Relaxed surfaces of In2HfI6 (R-3)

Miller indices refer to the conventional cell with roughly a = 8.0 Å, c = 19.2 Å. A slab's termination, or an adsorbate's site, needn't be the most stable one. Unless it was free, the lattice is the bulk crystal's, which may come from another functional.

A (0001) slab (2 Hf, 12 I and 4 In atoms), relaxed in r2SCAN+rVV10:
18
Lattice="8.0189 0 0 -4.0094 6.9445 0 0 0 24.6967" pbc="T T F"
I -0.66 2.252 7.493
I 2.389 5.247 7.493
I -1.73 6.39 7.493
In 4.009 2.315 8.527
Hf 0 0 9.092
In 0 4.63 9.887
I 5.773 0.524 10.771
I 1.577 1.683 10.771
I 4.678 4.737 10.771
I -1.577 2.947 13.925
I 2.246 4.105 13.925
I -0.669 6.837 13.925
In 0 0 14.81
Hf 0 4.63 15.605
In 4.009 2.315 16.17
I 0.66 2.378 17.203
I -2.28 5.184 17.203
I 1.62 6.327 17.203

A (01-15) slab (4 Hf, 24 I and 8 In atoms), relaxed in r2SCAN+rVV10:
36
Lattice="8.0189 0 0 4.0094 13.2401 0 0 0 30.1327" pbc="T T F"
I 7.115 10.383 7.48
In 3.813 11.063 8.567
I 10.278 8.222 8.914
I 6.375 7.046 9.532
Hf 7.886 9.435 9.98
I 9.321 11.781 10.598
I 3.43 4.444 10.838
I 5.564 10.592 11.221
In 8.114 5.12 11.777
In 3.968 7.614 11.922
I 6.431 2.081 12.166
I 8.618 8.363 12.542
I 2.476 1.029 12.701
Hf 4.117 3.247 13.32
I 5.693 5.529 14.019
I 11.27 11.723 14.312
I 1.914 4.558 14.566
In 7.938 12.096 14.984
In 8.1 1.664 15.149
I 6.104 9.202 15.566
I 4.768 2.038 15.821
I 10.345 8.231 16.114
Hf 3.902 10.514 16.812
I 5.543 12.732 17.432
I 7.419 5.398 17.59
I 9.607 11.679 17.967
In 4.051 6.147 18.21
In 7.923 8.641 18.356
I 2.455 3.168 18.912
I 4.589 9.316 19.295
I 6.717 1.98 19.535
Hf 8.151 4.325 20.152
I 9.663 6.714 20.6
I 5.76 5.538 21.219
In 4.206 2.698 21.566
I 8.923 3.377 22.653

A (10-14) slab (3 Hf, 18 I and 6 In atoms), relaxed in r2SCAN+rVV10:
27
Lattice="8.0189 0 0 0 11.2727 0 0 0 27.5471" pbc="T T F"
I 1.455 0.255 7.522
I 5.574 10.573 8.238
In 3.871 1.937 9.241
I 0.578 8.257 9.775
Hf 7.923 11.038 9.798
I 7.196 2.45 10.097
In 3.944 8.7 10.691
I 2.227 0.249 11.456
I 5.665 5.82 11.521
I 1.812 4.839 12.036
I 6.405 10.475 12.181
In 8.006 7.624 13.139
I 4.683 2.536 13.632
Hf 4.009 5.297 13.774
I 3.336 8.057 13.915
In 0.012 2.969 14.408
I 1.614 0.118 15.366
I 6.206 5.755 15.511
I 2.354 4.774 16.026
I 5.792 10.345 16.091
In 4.075 1.893 16.856
I 0.823 8.144 17.45
Hf 0.096 10.829 17.749
I 7.441 2.336 17.772
In 4.148 8.657 18.306
I 2.445 0.02 19.309
I 6.564 10.339 20.026

A (20-25) slab (5 Hf, 30 I and 10 In atoms), relaxed in r2SCAN+rVV10:
45
Lattice="8.0189 0 0 -4.0094 17.3006 0 0 0 30.0392" pbc="T T F"
I 1.403 14.436 7.566
I -2.509 13.65 8.475
In 3.835 16.458 8.917
I -0.885 17.121 9.598
Hf -0.151 14.436 9.886
I 1.463 3.469 10.013
I 0.526 11.717 10.459
I 5.651 2.618 10.902
In 3.896 12.351 11.282
In 3.928 5.403 11.376
I 2.161 15.264 11.419
I -0.787 6.131 12.085
I -1.666 14.409 12.342
Hf -0.057 3.447 12.371
I 5.65 9.724 12.698
I 0.605 0.727 12.954
I 1.801 8.879 13.433
In 3.999 1.157 13.641
I 2.275 4.207 13.873
In -0.028 11.847 13.881
I 3.328 12.415 14.579
I 6.376 3.395 14.763
Hf 4.009 9.69 15.02
I 1.643 15.985 15.276
I 4.691 6.966 15.46
In 0.028 7.534 16.158
I -2.275 15.174 16.166
In 0.01 0.922 16.399
I -1.801 10.501 16.606
I 3.405 1.352 17.085
I 2.369 9.656 17.342
I 1.666 4.971 17.697
Hf 0.057 15.933 17.669
I 0.787 13.249 17.955
I 5.858 4.117 18.62
In 4.091 13.977 18.663
In 4.123 7.029 18.757
I 2.368 16.762 19.137
I -0.526 7.663 19.58
I -1.463 15.911 20.026
Hf 0.151 4.945 20.153
I 0.885 2.259 20.441
In 4.183 2.922 21.123
I 2.509 5.73 21.564
I 6.616 4.944 22.473

A (01-12) slab (3 Hf, 18 I and 6 In atoms), relaxed in r2SCAN+rVV10:
27
Lattice="8.0189 0 0 0 7.9228 0 0 0 31.7893" pbc="T T F"
I 7.229 7.707 7.51
In 3.947 0.909 8.247
I 2.402 6.333 9.653
I 1.408 2.315 9.838
Hf 8.006 7.819 10.183
I 6.471 5.463 10.685
I 5.706 1.479 10.865
In 4.042 6.986 12.676
I 0.695 7.771 12.965
I 3.328 3.72 13.132
In 8.015 4.488 13.588
I 6.255 2.032 15.327
I 5.623 5.984 15.534
Hf 4.009 3.672 15.895
I 2.396 1.359 16.255
I 1.764 5.311 16.462
In 0.004 2.855 18.202
I 4.691 3.623 18.658
I 7.324 7.495 18.824
In 3.976 0.357 19.114
I 2.313 5.864 20.924
I 1.548 1.88 21.104
Hf 0.013 7.446 21.606
I 6.611 5.028 21.951
I 5.617 1.01 22.136
In 4.071 6.434 23.542
I 0.79 7.559 24.279

A (10-11) slab (3 Hf, 18 I and 6 In atoms), relaxed in r2SCAN+rVV10:
27
Lattice="8.0189 0 0 -4.0094 6.8334 0 0 0 32.3777" pbc="T T F"
I 1.604 3.878 7.416
In 4.063 6.244 8.056
I 3.368 0.284 8.425
I 5.763 3.438 8.481
Hf 0.054 4.678 9.613
I 2.389 5.87 10.79
I 0.683 2.282 11.068
In 4.079 2.889 11.537
I -1.535 5.451 11.871
I 5.611 1.106 14.075
In 0.009 3.522 14.224
I 3.337 4.356 14.561
I 1.755 0.721 15.182
Hf 4.009 2.128 16.189
I -1.755 3.536 17.196
I 0.672 6.734 17.816
In -0.009 0.735 18.153
I 2.408 3.151 18.303
I -2.474 5.639 20.507
In 3.94 1.367 20.841
I -0.683 1.975 21.309
I 1.62 5.22 21.588
Hf 3.956 6.412 22.764
I 2.256 0.819 23.897
I 4.651 3.973 23.953
In -0.054 4.846 24.322
I 6.415 0.379 24.962

A (02-21) slab (4 Hf, 24 I and 8 In atoms), relaxed in r2SCAN+rVV10:
36
Lattice="8.0189 0 0 -4.0094 13.0655 0 0 0 30.2078" pbc="T T F"
I 3.311 4.576 7.466
In -0.004 5.793 7.701
I 5.533 7.841 8.443
I 1.763 7.631 9.667
Hf 4.039 5.878 9.822
I 6.408 4.263 10.084
I -0.793 10.455 11.019
In 3.926 11.522 11.177
I 2.452 4.002 11.283
I 5.46 0.664 11.966
I 4.704 7.086 12.345
In 0.052 6.262 12.414
I 1.637 0.404 13.168
Hf -0.054 11.804 13.351
I 2.291 10.144 13.608
I -0.631 3.526 14.337
In 4.03 4.39 14.277
I -1.613 9.897 14.825
I 1.613 6.625 15.383
In 3.989 12.132 15.931
I 0.631 12.996 15.871
I 5.728 6.378 16.6
Hf 0.054 4.719 16.857
I 2.372 3.053 17.039
In -0.052 10.26 17.793
I 3.315 9.436 17.863
I 6.568 2.793 18.242
I -2.452 12.52 18.925
In 4.093 5 19.031
I 0.793 6.067 19.189
I 1.611 12.259 20.124
Hf 3.98 10.645 20.386
I -1.763 8.892 20.541
I 2.486 8.681 21.765
In 0.004 10.73 22.506
I -3.311 11.947 22.742

A (0001) slab (3 Hf, 18 I and 6 In atoms), relaxed in r2SCAN+rVV10 with the first 9 atoms held:
27
Lattice="8.0189 0 0 -4.0094 6.9445 0 0 0 31.1261" pbc="T T F"
I -1.585 2.928 13.929
I 2.267 4.108 13.929
I -0.682 6.853 13.929
In 0 0 14.861
Hf 0 4.63 15.563
In 4.009 2.315 16.265
I 0.682 2.406 17.197
I -2.267 5.151 17.197
I 1.585 6.332 17.197
I -0.66 2.252 7.493
I 2.389 5.247 7.493
I -1.73 6.39 7.493
In 4.009 2.315 8.527
Hf 0 0 9.092
In 0 4.63 9.887
I 5.773 0.524 10.771
I 1.577 1.683 10.771
I 4.678 4.737 10.771
I 2.432 0.632 20.355
I 6.255 1.791 20.355
I 3.34 4.522 20.355
In 0 4.63 21.24
Hf 4.009 2.315 22.034
In 0 0 22.599
I 4.669 0.063 23.633
I 1.73 2.869 23.633
I 5.63 4.012 23.633
